Relaxed structures from a DFT study of Sn on Ga's site next to a vacancy of Zn in InGaZnO4 (P2/m); Ga and Zn ordered in rows

They can include metastable forms, forms that only their symmetry keeps from distorting, and reference structures, such as a clean host or a free molecule. Many lattices were held, and may come from another functional. Learned potentials proposed many of the starting structures, and made any amorphous part.

A supercell with the defect (23 Ga, 24 In, 96 O, 1 Sn and 23 Zn atoms, net moment 1 μB), relaxed in HSE06:
167
Lattice="-6.6269 -7.6318 8.5523 -6.6422 7.5823 -8.6074 -3.3892 -9.5682 -8.6349" pbc="T T T"
O -9.943 -2.027 -14.8
O -13.365 -5.824 -12.835
O -6.687 -5.794 -12.798
O -8.32 -2.943 -12.819
O -10.009 -0.036 -12.795
O -10.001 -5.792 -12.691
O -11.662 -2.931 -12.741
O -8.308 2.819 -12.644
In -11.679 -4.839 -11.737
In -8.353 -4.827 -11.712
In -10.001 -2.007 -11.749
In -6.696 -1.968 -11.687
In -8.323 0.902 -11.636
O -11.711 -6.749 -10.707
O -6.715 -3.881 -10.674
O -8.386 -1.034 -10.692
O -8.357 -6.728 -10.574
O -10.014 -3.882 -10.583
Zn -11.673 -6.73 -8.722
Zn -5.064 -6.713 -8.729
Zn -6.697 -3.856 -8.697
Zn -8.345 -1.013 -8.708
Ga -13.366 -9.616 -8.648
Ga -8.372 -6.734 -8.635
Ga -10.021 -3.882 -8.647
Ga -5.032 -1.008 -8.592
Ga -6.683 1.852 -8.573
O -13.391 -7.721 -8.478
O -6.764 -7.711 -8.436
O -8.411 -4.85 -8.426
O -10.058 -2.002 -8.415
O -6.726 3.731 -8.4
O -9.972 -7.651 -8.335
O -11.621 -4.793 -8.318
O -4.992 -4.769 -8.286
O -6.639 -1.92 -8.299
O -8.287 0.92 -8.297
O -8.405 -6.732 -6.466
O -10.034 -3.89 -6.454
O -13.341 -9.586 -6.441
O -6.76 -9.58 -6.426
O -9.954 -9.538 -6.361
O -14.903 -6.714 -6.419
O -11.579 -6.677 -6.362
O -3.399 -3.886 -6.427
O -11.677 -1.036 -6.433
O -5.054 -1.022 -6.436
O -6.705 1.82 -6.439
O -8.348 4.637 -6.403
Ga -14.934 -10.59 -6.293
O -5.058 -6.636 -6.31
O -13.226 -3.812 -6.322
O -6.634 -3.801 -6.332
O -8.268 -0.965 -6.332
O -9.933 1.862 -6.312
O -4.92 4.711 -6.267
Zn -5.041 -10.553 -6.209
Ga -8.344 -10.517 -6.177
Ga -9.986 -7.665 -6.156
Sn -3.338 -7.657 -6.233
Zn -11.663 -10.537 -6.1
Zn -13.242 -7.689 -6.057
Zn -6.745 -7.672 -6.054
Ga -11.626 -4.802 -6.147
Zn -8.339 -4.803 -6.065
Ga -5.028 -4.749 -6.13
Zn -9.973 -1.96 -6.076
Ga -6.66 -1.925 -6.135
Zn -3.347 -1.938 -6.059
Ga -8.307 0.91 -6.133
Zn -4.992 0.916 -6.045
Zn -6.638 3.76 -6.042
O -8.361 -10.522 -4.228
O -9.994 -7.671 -4.213
O -11.642 -4.822 -4.203
O -5.017 -4.793 -4.187
O -13.287 -1.93 -4.169
O -6.66 -1.943 -4.191
O -8.314 0.907 -4.192
O -9.999 -13.353 -4.136
O -11.63 -10.52 -4.11
O -13.278 -7.662 -4.077
O -6.655 -7.636 -4.073
O -8.297 -4.802 -4.078
O -9.928 -1.96 -4.084
O -3.344 -1.934 -4.073
O -4.97 0.936 -4.063
O -11.654 0.875 -4.036
In -11.674 -12.429 -3.127
In -8.347 -12.411 -3.134
In -9.998 -9.578 -3.096
In -6.672 -9.573 -3.128
In -11.64 -6.728 -3.075
In -8.33 -6.719 -3.079
In -13.292 -3.874 -3.076
In -9.966 -3.875 -3.077
In -6.664 -3.844 -3.064
In -3.355 -3.844 -3.055
In -11.57 -1.047 -3.064
In -8.299 -0.996 -3.066
In -5.005 -0.982 -3.065
In -9.954 1.857 -3.078
In -6.641 1.877 -3.055
In -3.328 1.883 -3.052
In -5.027 -6.697 -3.043
In -1.727 -1.003 -3.042
O -11.694 -14.356 -2.137
O -6.703 -11.484 -2.112
O -8.345 -8.643 -2.092
O -9.994 -5.787 -2.076
O -3.375 -5.76 -2.059
O -11.639 -2.938 -2.082
O -5.022 -2.897 -2.055
O -6.666 -0.038 -2.066
O -8.359 -14.321 -2.026
O -9.999 -11.493 -1.982
O -11.645 -8.64 -1.974
O -5.001 -8.619 -1.98
O -13.293 -5.777 -1.965
O -9.954 -0.044 -1.967
O -3.335 -0.02 -1.951
O -6.67 -5.747 -1.943
O -8.311 -2.9 -1.947
O -1.69 -2.882 -1.938
Ga -8.321 -14.309 -0.121
Zn -6.666 -11.449 -0.133
Zn -8.322 -8.625 -0.114
Zn -9.973 -5.769 -0.093
Zn -3.351 -5.747 -0.072
Zn -11.644 -2.883 -0.091
Zn -4.984 -2.875 -0.068
Zn -6.641 -0.021 -0.076
Ga -10.006 -11.5 -0.046
Ga -5.019 -8.616 -0.044
Ga -6.674 -5.756 -0.005
Ga -8.332 -2.895 -0.002
Ga -1.694 -2.866 0.014
Ga -3.32 -0.035 0.001
O -8.369 -12.438 0.161
O -10.04 -9.614 0.176
O -11.691 -6.756 0.169
O -5.068 -6.741 0.181
O -6.711 -3.876 0.205
O -8.344 -1.01 0.184
O -9.94 -15.093 0.294
O -6.612 -9.526 0.29
O -8.264 -6.693 0.301
O -9.917 -3.845 0.295
O -3.292 -3.826 0.32
O -1.812 -1.048 0.258
O -4.943 -0.935 0.315
O -11.465 -1.026 0.364
O -8.345 -2.906 2.146
O -6.685 -5.771 2.169
O -8.246 -8.582 2.271
O -9.885 -5.743 2.272
O -4.915 -2.834 2.268
Ga -9.931 -3.855 2.442
Zn -8.292 -12.361 2.531
Ga -6.626 -9.525 2.472
Ga -8.277 -6.704 2.455
Zn -6.635 -3.818 2.509
Ga -3.314 -3.828 2.462
Zn -4.994 -6.698 2.557
O -8.265 -6.72 4.42
In -6.642 -5.668 5.497
O -6.662 -7.645 6.514
